Relaxed point defects in MgBeAl2Si2N6 (P1)

Each is one defect in a periodic cell, named by the atoms that it adds and removes. Nearby atoms may have rearranged, and its site needn't be the most stable one. Unless it was free, the lattice is the bulk crystal's, which may come from another functional.

One interstitial Na atom (Al16Be8Mg8N48NaSi16, charge +1), loosely relaxed in r2SCAN:
97
Lattice="-5.3128 -9.1564 0.0043 -5.291 9.1774 -0.0191 2.6151 -4.586 -9.6738" pbc="T T T"
Al -3.602 -9.197 -9.666
Si -3.542 -6.101 -9.673
Si -6.209 -1.519 -9.682
Si -0.884 -1.493 -9.678
Al -3.577 -0.014 -9.667
Al -6.247 -4.614 -9.647
Al -0.921 -4.617 -9.618
N -3.573 -6.006 -7.889
N -6.251 -1.46 -7.918
N -0.931 -1.4 -7.905
N -3.583 3.173 -7.913
N -3.515 -9.216 -7.79
N -6.125 -4.627 -7.769
N -3.459 -0.028 -7.789
N -0.834 -4.603 -7.737
N -1.006 -7.732 -7.551
N -3.664 -3.085 -7.641
N 1.667 -3.096 -7.599
N -0.964 1.502 -7.627
Si -1.856 -9.263 -7.281
Al -1.816 -3.002 -7.293
Al -4.386 1.539 -7.296
Al -4.427 -7.632 -7.239
Be -7.045 -6.09 -7.186
Be -1.831 -6.03 -7.185
Si -4.446 -4.577 -7.239
Si 0.858 -4.58 -7.229
Al -7.083 -3.074 -7.23
Be -4.437 -1.513 -7.183
Be 0.844 -1.521 -7.166
Si -1.784 0.022 -7.243
N -4.453 -4.771 -5.48
N 0.674 -1.384 -5.453
N -4.614 -1.337 -5.472
N -7.203 -0.302 -5.545
N -1.832 -0.139 -5.489
N -1.889 3.197 -5.48
N -4.46 4.41 -5.49
N -4.207 -7.555 -5.361
N -1.918 -5.921 -5.44
N -6.879 -3.003 -5.359
N -1.676 -2.878 -5.422
Mg -6.322 1.433 -5.437
N -4.257 1.643 -5.399
Mg -6.201 -7.586 -4.866
Al -0.953 -4.421 -4.903
Mg -8.868 -2.976 -4.878
Mg -3.623 -2.979 -4.864
Si -3.442 3.096 -4.889
Al -3.595 -9.204 -4.791
Si -3.503 -6.079 -4.83
Al -6.185 -4.605 -4.804
Si -6.18 -1.523 -4.849
Si -0.903 -1.461 -4.848
Al -3.573 0.014 -4.817
Na -5.585 2.845 -3.952
N -6.215 -1.428 -3.07
N -0.928 -1.415 -3.066
N -3.566 3.156 -3.073
N -3.561 -6.021 -3.038
N -6.079 4.675 -2.986
N -6.098 -4.623 -2.926
N -8.764 -0.034 -2.937
N -3.452 -0.039 -2.929
N -3.626 -3.093 -2.764
N -0.96 1.487 -2.779
N -3.568 6.1 -2.781
N -6.274 1.45 -2.627
Al -4.428 -7.652 -2.382
Si -4.426 -4.585 -2.383
Al -7.04 -3.047 -2.396
Al -1.776 -3.02 -2.374
Si -7.092 -0.033 -2.381
Si -1.771 0 -2.398
Si -4.4 4.641 -2.406
Be -7.062 -6.099 -2.326
Be -9.711 -1.5 -2.337
Be -4.416 -1.523 -2.321
Al -4.377 1.462 -2.296
Be -7.214 2.999 -2.232
N -4.457 4.394 -0.67
N -4.47 -4.789 -0.633
N -4.576 -1.375 -0.603
N -7.138 -0.238 -0.633
N -1.812 -0.194 -0.645
N -7.247 3.219 -0.597
N -1.932 3.191 -0.633
N -4.583 7.78 -0.634
N -4.245 -7.577 -0.515
N -6.874 -2.982 -0.521
N -1.606 -2.975 -0.492
N -4.223 1.602 -0.457
Mg -6.243 1.549 -0.081
Mg -3.55 6.158 -0.052
Mg -3.589 -3.028 -0.011
Mg -0.919 1.563 -0.025
Si -6.153 7.672 -0.019

One interstitial Na atom (Al16Be8Mg8N48NaSi16, charge -1), loosely relaxed in r2SCAN:
97
Lattice="-5.3128 -9.1564 0.0043 -5.291 9.1774 -0.0191 2.6151 -4.586 -9.6738" pbc="T T T"
Al -3.58 -9.233 -9.66
Al -6.235 -4.584 -9.673
Si -0.914 -1.554 -9.66
Mg -6.267 -7.528 -9.629
Al -0.947 -4.624 -9.631
Mg 1.734 -3.106 -9.639
Al -3.594 -0.008 -9.615
Si -3.576 3.074 -9.627
N -3.615 -6.026 -7.916
N -6.244 -1.412 -7.917
N -0.937 -1.441 -7.892
N -3.57 3.165 -7.865
N -3.498 -9.209 -7.781
N -6.118 -4.595 -7.789
N -0.814 -4.635 -7.751
N -3.471 -0.056 -7.758
N -1.029 -7.681 -7.607
N -3.625 -3.105 -7.641
N 1.67 -3.121 -7.561
N -0.978 1.478 -7.596
Al -4.452 1.523 -7.282
Si -1.816 -9.169 -7.237
Al -4.441 -7.642 -7.22
Be -7.086 -6.072 -7.158
Be -1.794 -6.125 -7.161
Si -4.443 -4.582 -7.25
Si 0.861 -4.617 -7.175
Al -1.781 -3.071 -7.234
Al -7.069 -3.038 -7.241
Be -4.4 -1.528 -7.17
Si -1.797 -0.011 -7.233
Be -4.448 -10.686 -7.146
N -1.965 -5.981 -5.478
N -4.461 -4.766 -5.505
N -4.565 -1.402 -5.476
N 0.708 -1.378 -5.454
N -7.122 -0.178 -5.517
N -1.825 -0.203 -5.493
N -1.903 3.219 -5.491
N -4.449 4.341 -5.453
N -4.26 -7.558 -5.365
N -1.58 -2.995 -5.378
N -6.882 -2.941 -5.385
N -4.254 1.573 -5.431
Si -6.147 -1.472 -4.891
Si -0.874 -1.517 -4.853
Mg -6.218 1.588 -4.875
Mg -0.93 1.559 -4.878
Mg -3.565 6.136 -4.916
Al -3.567 -9.18 -4.788
Si -3.533 -6.089 -4.847
Al -6.199 -4.572 -4.823
Al -0.914 -4.643 -4.819
Mg -3.553 -3.021 -4.817
Al -3.562 -0.023 -4.818
Si -3.466 2.992 -4.823
N -3.6 -5.992 -3.07
N -0.967 -1.423 -3.1
N -6.146 -1.306 -3.115
N -3.317 2.782 -3.145
N -6.018 -4.415 -2.988
N -8.69 0.084 -2.972
N -6.206 4.439 -3.009
N -8.827 -2.981 -2.868
N -3.461 -0.093 -2.923
N -0.882 1.348 -2.778
N -6.233 1.527 -2.765
N -3.554 -3.06 -2.718
Al -6.953 -2.833 -2.495
Al -4.378 -7.629 -2.388
Si -4.404 -4.539 -2.41
Si -1.786 -0.074 -2.402
Si -7.065 0.063 -2.431
Al -4.396 1.509 -2.405
Be -7.03 3.074 -2.354
Al -1.712 -3.041 -2.285
Be -4.363 -1.5 -2.33
Be -1.855 2.542 -2.325
Si -4.889 5.263 -2.187
Be -4.647 7.424 -2.244
Na -2.682 4.426 -1.997
N -4.47 -4.786 -0.656
N -7.124 -0.207 -0.679
N -6.9 -2.996 -0.567
N -4.609 -1.375 -0.617
N -1.835 -0.221 -0.639
N -1.908 3.069 -0.591
N -7.22 3.219 -0.624
N -4.44 4.423 -0.614
N -4.618 7.819 -0.572
N -4.234 -7.547 -0.509
N -4.257 1.581 -0.508
N -1.703 -2.97 -0.333
Mg -6.233 1.563 -0.063
Mg -3.651 -3.019 -0.01
Si -6.181 -1.514 -0.016
Si -8.798 3.097 -0.021

One interstitial Na atom (Al16Be8Mg8N48NaSi16, charge -3), loosely relaxed in r2SCAN:
97
Lattice="-5.3128 -9.1564 0.0043 -5.291 9.1774 -0.0191 2.6151 -4.586 -9.6738" pbc="T T T"
Al -3.594 -9.207 -9.652
Si -3.544 -6.079 -9.658
Al -6.237 -4.616 -9.651
Mg 1.725 -3.091 -9.673
Mg -3.617 -3.03 -9.678
Si -6.193 -1.506 -9.665
Al -0.939 -4.602 -9.646
Si -0.839 -1.573 -9.513
N -1.886 -0.227 -9.515
Al -3.682 0.013 -9.469
N -3.603 -5.997 -7.888
N -6.261 -1.424 -7.895
N -3.618 3.134 -7.936
N -3.487 -9.203 -7.766
N -6.123 -4.6 -7.79
N -0.859 -4.646 -7.792
N -0.814 -1.602 -7.758
N -0.965 1.513 -7.65
N -1.022 -7.677 -7.632
N 1.68 -3.163 -7.594
N -3.645 -3.1 -7.597
N -3.617 -0.025 -7.62
Si -1.792 -0.035 -7.505
Al -4.473 -7.645 -7.256
Si -1.821 -9.163 -7.225
Be -7.06 -6.142 -7.19
Be -1.827 -6.121 -7.174
Si -4.472 -4.582 -7.208
Si 0.82 -4.637 -7.239
Al -7.081 -3.06 -7.235
Al -1.792 -3.103 -7.179
Al -4.476 1.574 -7.169
Be 0.847 -1.586 -7.123
Be -4.454 -1.507 -7.109
N -1.813 -0.212 -5.581
N -4.587 4.327 -5.569
N -2.011 -5.988 -5.489
N -4.539 -4.782 -5.467
N 0.719 -1.408 -5.453
N -7.119 -0.166 -5.488
N -1.937 3.176 -5.539
N -4.281 -7.58 -5.371
N -6.884 -2.937 -5.402
N -4.595 -1.403 -5.428
N -1.64 -2.987 -5.343
N -4.269 1.645 -5.341
Si -3.579 -6.103 -4.86
Si -0.884 -1.507 -4.892
Al -3.535 -0.004 -4.913
Mg -0.97 1.538 -4.939
Mg -3.575 6.092 -4.92
Al -3.581 -9.202 -4.799
Al -0.978 -4.629 -4.793
Mg -3.61 -3.035 -4.809
Si -6.173 -1.492 -4.846
Mg -6.229 1.611 -4.84
Si -3.477 3.171 -4.769
Al -6.361 -4.595 -4.748
N -3.612 -6.034 -3.062
N -6.172 -1.374 -3.065
N -0.901 -1.437 -3.086
N -3.43 2.767 -3.066
N -1.126 -4.674 -3.013
N -3.421 -0.166 -2.982
N -5.999 -4.581 -2.919
N -8.835 -2.622 -2.888
N -8.736 0.091 -2.945
Si -3.365 4.746 -2.876
N -0.945 1.436 -2.771
N -6.238 1.482 -2.752
N -3.618 -3.065 -2.711
Al -4.439 -7.614 -2.382
Si -4.385 -4.573 -2.382
Al -1.73 -3.09 -2.413
Al -6.975 -2.985 -2.373
Be -9.716 -1.362 -2.383
Si -1.762 -0.052 -2.426
Si -7.078 0.021 -2.404
Al -4.363 1.324 -2.44
Be -7.247 3.147 -2.433
Be -4.392 -1.533 -2.349
Be -1.822 2.953 -2.257
Na -5.149 3.46 -1.724
N -7.12 -0.198 -0.651
N -1.829 -0.222 -0.662
N -4.451 -4.791 -0.629
N -4.592 -1.351 -0.623
N -7.23 3.216 -0.602
N -4.597 7.818 -0.639
N -4.234 -7.563 -0.503
N -6.833 -2.965 -0.499
N -1.589 -2.995 -0.516
N -4.242 1.603 -0.526
N -1.903 3.117 -0.534
Mg -3.586 6.049 -0.371
Mg -3.583 -3.001 -0.065
Si -6.158 7.647 -0.023

One interstitial Na atom (Al16Be8Mg8N48NaSi16, charge -2, atomic moments summing to 0.5 μB), loosely relaxed in r2SCAN:
97
Lattice="-5.3128 -9.1564 0.0043 -5.291 9.1774 -0.0191 2.6151 -4.586 -9.6738" pbc="T T T"
Al -3.587 -9.238 -9.661
Al -6.237 -4.59 -9.684
Mg 1.719 -3.116 -9.665
Mg -6.254 -7.548 -9.649
Al -0.941 -4.617 -9.617
Si -0.917 -1.553 -9.647
Al -3.578 -0.025 -9.616
Si -3.561 3.055 -9.613
N -3.615 -6.016 -7.916
N -6.253 -1.406 -7.927
N -0.94 -1.43 -7.875
N -3.564 3.161 -7.854
N -3.502 -9.205 -7.781
N -6.121 -4.594 -7.796
N -3.469 -0.064 -7.76
N -0.822 -4.635 -7.736
N -1.032 -7.677 -7.636
N -3.635 -3.1 -7.646
N 1.662 -3.12 -7.574
N -0.98 1.482 -7.605
Si -4.447 -4.574 -7.251
Al -7.08 -3.033 -7.258
Al -4.456 1.518 -7.3
Si -1.819 -9.158 -7.245
Al -4.443 -7.635 -7.229
Be -7.091 -6.071 -7.154
Be -1.788 -6.124 -7.161
Si 0.857 -4.615 -7.179
Al -1.789 -3.061 -7.23
Be -4.409 -1.539 -7.177
Si -1.798 -0.004 -7.223
Be 0.853 -1.527 -7.145
N -1.956 -5.983 -5.475
N -4.455 -4.759 -5.512
N -4.58 -1.412 -5.497
N -7.119 -0.161 -5.525
N -1.828 -0.186 -5.489
N -4.26 1.57 -5.459
N -1.906 3.233 -5.484
N -4.456 4.35 -5.461
N -4.257 -7.547 -5.383
N -1.589 -2.977 -5.367
N -6.901 -2.929 -5.411
N 0.701 -1.371 -5.441
Si -3.529 -6.084 -4.851
Si -6.158 -1.469 -4.899
Mg -0.925 1.581 -4.854
Mg -3.569 6.141 -4.912
Al -3.568 -9.165 -4.788
Al -0.918 -4.63 -4.818
Al -6.197 -4.547 -4.83
Mg -3.561 -3.009 -4.781
Si -0.884 -1.494 -4.816
Al -3.578 -0.03 -4.837
Mg -6.202 1.595 -4.839
Si -3.48 2.99 -4.832
N -3.387 2.78 -3.165
N -3.584 -5.974 -3.077
N -0.989 -1.38 -3.069
N -6.155 -1.289 -3.126
N -5.95 -4.285 -3.037
N -3.509 -0.176 -2.979
N -8.659 0.122 -2.985
N -6.193 4.445 -3.007
N -8.801 -2.998 -2.863
N -0.826 1.365 -2.825
N -3.507 -3.061 -2.684
N -6.199 1.533 -2.733
Al -6.946 -2.804 -2.482
Al -4.371 -7.613 -2.403
Si -4.387 -4.521 -2.416
Si -1.853 0.032 -2.357
Si -7.05 0.081 -2.433
Al -4.336 1.455 -2.363
Be -7.007 3.073 -2.354
Al -1.668 -3.018 -2.282
Be -4.352 -1.52 -2.343
Be -2.063 2.255 -2.204
Si -4.847 5.227 -2.196
Be -4.705 7.368 -2.226
Na -2.557 4.355 -2.111
N -4.479 -4.792 -0.664
N -7.124 -0.212 -0.68
N -6.891 -2.992 -0.561
N -4.604 -1.369 -0.615
N -1.832 -0.259 -0.594
N -1.924 3.07 -0.562
N -7.225 3.221 -0.625
N -4.426 4.413 -0.625
N -4.608 7.801 -0.566
N -4.235 -7.55 -0.512
N -4.294 1.583 -0.443
N -1.673 -2.995 -0.325
Mg -3.633 -3.02 -0.051
Mg -6.254 1.561 -0.065
Si -6.173 -1.511 -0.014
Si -8.804 3.097 -0.029

One interstitial Na atom (Al16Be8Mg8N48NaSi16, atomic moments summing to 0.4 μB), loosely relaxed in r2SCAN:
97
Lattice="-5.3128 -9.1564 0.0043 -5.291 9.1774 -0.0191 2.6151 -4.586 -9.6738" pbc="T T T"
Al -6.228 -4.614 -9.673
Si -3.536 3.087 -9.689
Al -0.908 -4.633 -9.604
Si -0.866 -1.481 -9.65
Al -3.568 0.007 -9.644
N -3.574 -6.006 -7.909
N -6.248 -1.488 -7.946
N -0.923 -1.383 -7.882
N -3.591 3.169 -7.909
N -3.535 -9.216 -7.833
N -6.129 -4.633 -7.778
N -3.456 -0.017 -7.776
N -0.824 -4.615 -7.732
N -1.015 -7.763 -7.573
N -3.657 -3.088 -7.65
N 1.666 -3.096 -7.587
N -0.965 1.502 -7.626
Si -1.875 -9.305 -7.334
Al -4.422 -7.632 -7.251
Si -4.445 -4.581 -7.254
Al -1.809 -3.006 -7.302
Al -4.405 1.536 -7.283
Be -7.049 -6.096 -7.185
Be -1.838 -6.022 -7.193
Si 0.861 -4.584 -7.218
Al -7.077 -3.077 -7.223
Be -4.436 -1.518 -7.195
Si -1.788 0.029 -7.226
Be -4.463 -10.654 -7.144
N -7.253 -0.428 -5.665
N -1.914 -5.907 -5.477
N -4.448 -4.786 -5.489
N -4.611 -1.34 -5.485
N -1.848 -0.139 -5.474
Mg -6.413 1.357 -5.467
N -1.902 3.182 -5.475
N -4.454 4.417 -5.48
N -4.207 -7.554 -5.38
N -6.863 -3.033 -5.353
N -1.658 -2.887 -5.419
N 0.679 -1.349 -5.437
N -4.285 1.647 -5.402
Mg -6.195 -7.594 -4.871
Al -0.941 -4.442 -4.896
Mg -8.861 -2.955 -4.889
Mg -3.619 -2.987 -4.882
Si -6.183 -1.527 -4.866
Si -3.463 3.089 -4.883
Al -3.537 -9.176 -4.763
Si -3.48 -6.096 -4.832
Al -6.18 -4.627 -4.805
Si -0.898 -1.458 -4.846
Al -3.601 0.025 -4.805
Na -5.668 2.72 -3.935
N -6.203 -1.42 -3.087
N -0.943 -1.419 -3.064
N -3.571 3.15 -3.073
N -3.55 -6.02 -3.039
N -6.085 4.647 -2.978
N -6.1 -4.624 -2.929
N -8.806 -0.041 -2.905
N -3.457 -0.017 -2.915
N -3.623 -3.094 -2.774
N -0.964 1.492 -2.784
N -3.582 6.093 -2.787
Si -7.06 0.076 -2.49
Al -4.429 -7.648 -2.383
Si -4.426 -4.587 -2.395
Al -7.046 -3.025 -2.418
Al -1.775 -3.026 -2.377
Si -1.771 0.004 -2.396
Si -4.402 4.625 -2.411
Be -7.06 -6.094 -2.332
Be -9.711 -1.49 -2.324
Be -4.428 -1.512 -2.329
N -6.199 1.569 -2.302
Al -4.34 1.497 -2.218
Be -7.16 3.057 -2.17
N -7.147 -0.248 -0.677
N -4.455 4.389 -0.665
N -4.478 -4.789 -0.646
N -4.573 -1.374 -0.61
N -1.802 -0.192 -0.642
N -1.927 3.197 -0.64
N -7.259 3.277 -0.551
N -4.584 7.772 -0.621
N -4.249 -7.574 -0.522
N -6.876 -2.976 -0.546
N -1.607 -2.967 -0.495
N -4.165 1.601 -0.379
Mg -8.855 -2.996 -0.052
Mg -6.238 1.554 -0.138
Al -6.221 -4.597 -0.023
Mg -3.593 -3.035 -0.023
Si -6.171 -1.496 -0.03
Mg -0.919 1.569 -0.016
Si -8.829 3.067 -0.018
